Relaxed surfaces of CaPt3O6 (C2/m)

Miller indices refer to the conventional cell with roughly a = 5.7 Å, b = 9.2 Å, c = 5.5 Å, beta = 112.4°. A slab's termination, or an adsorbate's site, needn't be the most stable one. Unless it was free, the lattice is the bulk crystal's, which may come from another functional.

A (10-1) slab (5 Ca, 30 O and 15 Pt atoms), relaxed in r2SCAN:
50
Lattice="6.2221 0 0 0 9.3052 0 0 0 25.809" pbc="T T F"
O 4.843 1.526 7.501
O 4.843 7.779 7.501
O 4.661 4.653 7.948
Ca 3.034 0 7.957
Pt 6.006 0 7.984
Pt 5.896 3.095 8.089
Pt 5.896 6.211 8.089
O 0.993 1.568 8.518
O 0.993 7.737 8.518
O 0.731 4.653 8.798
O 2.512 0 10.117
Ca 4.519 4.653 10.303
Pt 1.282 1.556 10.542
Pt 1.282 7.749 10.542
O 0.032 0 10.632
O 2.663 3.13 10.835
Pt 1.236 4.653 10.768
O 2.663 6.175 10.835
O 0.008 3.115 10.954
O 0.008 6.19 10.954
O 1.596 1.507 12.579
O 1.596 7.798 12.579
O 1.612 4.653 12.766
Pt 2.87 0 12.904
Ca 5.981 0 12.904
Pt 2.87 3.07 12.904
Pt 2.87 6.235 12.904
O 4.128 4.653 13.043
O 4.144 1.507 13.23
O 4.144 7.798 13.23
O 5.732 3.115 14.855
O 5.732 6.19 14.855
O 3.076 3.13 14.974
Pt 4.504 4.653 15.041
O 3.076 6.175 14.974
O 5.707 0 15.177
Pt 4.457 1.556 15.267
Pt 4.457 7.749 15.267
Ca 1.221 4.653 15.506
O 3.227 0 15.692
O 5.008 4.653 17.011
O 4.747 1.568 17.291
O 4.747 7.737 17.291
Pt 6.065 3.095 17.72
Pt 6.065 6.211 17.72
Pt 5.956 0 17.825
Ca 2.706 0 17.852
O 1.078 4.653 17.861
O 0.897 1.526 18.308
O 0.897 7.779 18.308
